Cubic NaPrRuH6 from first principles

This crystal was derived from NaLaRuH6 (F-43m; itself a constructed crystal) by replacing La by Pr.

Method
PBEsol: plane-wave DFT (VASP), gave the structure
PBEsol+U+SOC: plane-wave DFT (VASP; U = 6 eV on Pr f, U = 6 eV on Gd f), at the PBEsol geometry
SevenNet-0: machine-learned potential, relaxed for itself

Computing times, on virtual CPUs of a shared Intel Xeon server
Method | k-points | One run
PBEsol (VASP) | 7×7×7 | 1.7 min on 2 CPUs
PBEsol+U+SOC (VASP) | 7×7×7 | 5.6 min on 8 CPUs
r2SCAN (VASP) | 7×7×7 | 1.7 min on 4 CPUs
SCAN+rVV10 (VASP) | 7×7×7 | 3.2 min on 2 CPUs
SevenNet-0 | n/a | under 1 s on 1 CPU
One run is the wall time to compute the 9-atom cell from scratch, at fixed geometry with those k-points, plus any analysis of its bands, orbitals and charges, which differs between methods.

PBEsol: Without U the 4f levels lie too near the Fermi level. PBEsol+U+SOC: An open 4f shell can settle in one of several states; the spins' axis needn't be the easy one; the orbital moments and any gap depend on which of an open shell's states the run finds, which needn't be the lowest. Bulk NaPrRuH6 was computed with parallel spins. At its relaxed geometry under PBEsol, the lower of two antiparallel starts ends about 15 meV per magnetic atom higher, and no other order was tried.

Structure
{"space_group": "F-43m (No. 216)", "abc_angstrom": [7.095, 7.095, 7.095], "angles": [90, 90, 90], "sites": [["H", "24g", 0.0095, 0.25, 0.25], ["Na", "4a", 0, 0, 0], ["Ru", "4c", 0.25, 0.25, 0.25], ["Pr", "4b", 0, 0, 0.5]]}

Properties
Band gap (eV): PBEsol gives 0.00, PBEsol+U+SOC gives 2.20
Formation energy (eV/atom): PBEsol gives −0.493, SevenNet-0 gives −0.547
Spin moment per atom (μB): PBEsol gives 0.22, PBEsol+U+SOC gives 0.21
Volume per atom (Å³): PBEsol gives 9.92, SevenNet-0 gives 10.55

It has no band gap in PBEsol, and the states at the Fermi level are mainly Pr f. The hybrid HSE06 in the program VASP has no result, as it failed a test of convergence.

Stability
At 0 K, SevenNet-0 finds no imaginary vibration in a supercell of 72 atoms.